Relaxed structures: In0.6875Ga0.3125As0.1875P0.8125/Al0.125Ga0.875As0.9375P0.0625 on GaAs(001)

Each layer is strained to the substrate's lattice, and an alloy is one quasirandom cell.

A superlattice of the two layers (Al3As27Ga27In18P21), relaxed in r2SCAN:
96
Lattice="7.9917 0 0 0 7.9917 0 0 0 34.6407" pbc="T T T"
Ga 0.006 4.008 0.717
In 4.034 7.988 0.667
In 7.958 7.982 0.656
In 3.977 4 0.77
P 6.111 4.011 2.139
P 1.868 4.002 2.185
As 1.997 7.989 2.225
P 5.998 7.978 2.208
In 6.033 2.01 3.68
In 6.027 5.982 3.726
In 1.945 2.035 3.785
In 1.956 5.959 3.793
P 4.03 2.027 5.192
P 4.014 5.965 5.241
P 7.94 1.91 5.322
P 7.963 6.084 5.344
In 4.063 0.021 6.722
Ga 7.924 0.009 6.722
In 7.962 3.99 6.749
In 4.032 3.973 6.771
As 1.888 0.091 8.156
P 1.989 3.913 8.225
P 6.01 4.008 8.319
P 6.11 7.985 8.252
Ga 1.91 2.042 9.611
Ga 6.072 2.006 9.575
Ga 6.043 5.99 9.621
In 1.971 5.969 9.659
As 4.002 1.988 10.879
P 7.973 2.103 11.008
P 4.12 6.002 10.97
P 7.886 5.897 11.096
In 7.937 0.025 12.463
In 4.022 4.008 12.499
Ga 7.95 3.982 12.486
In 4.065 7.978 12.498
P 1.889 3.999 13.877
P 6.092 3.977 13.946
As 1.995 7.986 14.013
P 6.011 0.013 14.063
In 6.013 2.027 15.543
In 1.975 2.074 15.522
In 1.966 5.914 15.53
In 6.022 5.96 15.513
P 3.997 5.961 17.033
P 0.004 2.015 17.094
P 3.989 2.028 17.051
P 7.987 5.974 17.092
Ga 3.989 7.984 18.316
Ga 4 4.001 18.371
Ga 7.986 3.996 18.399
Ga 0.005 7.989 18.361
As 5.983 7.989 19.749
As 2.003 3.999 19.782
As 5.986 3.994 19.789
As 2.007 7.986 19.759
Ga 2.003 1.994 21.171
Al 5.99 1.988 21.169
Ga 1.997 5.995 21.181
Ga 5.994 5.998 21.175
As 3.998 1.993 22.575
As 7.99 1.991 22.572
As 3.997 5.996 22.579
As 7.99 5.998 22.596
Al 0.002 0.012 23.996
Ga 0 3.983 23.992
Ga 3.995 3.994 23.976
Ga 3.994 7.991 23.982
As 2.006 0.007 25.388
As 5.986 0.009 25.388
As 2.009 3.987 25.394
As 5.982 3.986 25.394
Ga 2.049 1.991 26.815
Ga 5.943 1.993 26.817
Ga 2.005 5.998 26.78
Ga 5.987 5.997 26.781
As 0.001 1.991 28.165
P 3.995 1.986 28.184
As 0.002 5.999 28.17
As 3.994 6.003 28.189
Ga 3.993 3.948 29.521
Ga 3.997 0.046 29.576
Ga 7.99 0.002 29.576
Ga 0.003 3.992 29.553
As 2.004 3.983 30.94
As 5.988 3.976 30.926
As 1.985 0.011 30.991
As 6.006 0.008 30.998
Ga 1.978 2.021 32.391
Al 6.012 2.029 32.384
Ga 1.991 5.969 32.36
Ga 5.999 5.951 32.351
As 4 2.029 33.734
As 3.997 5.963 33.725
As 7.986 2.109 33.817
As 7.989 5.886 33.782
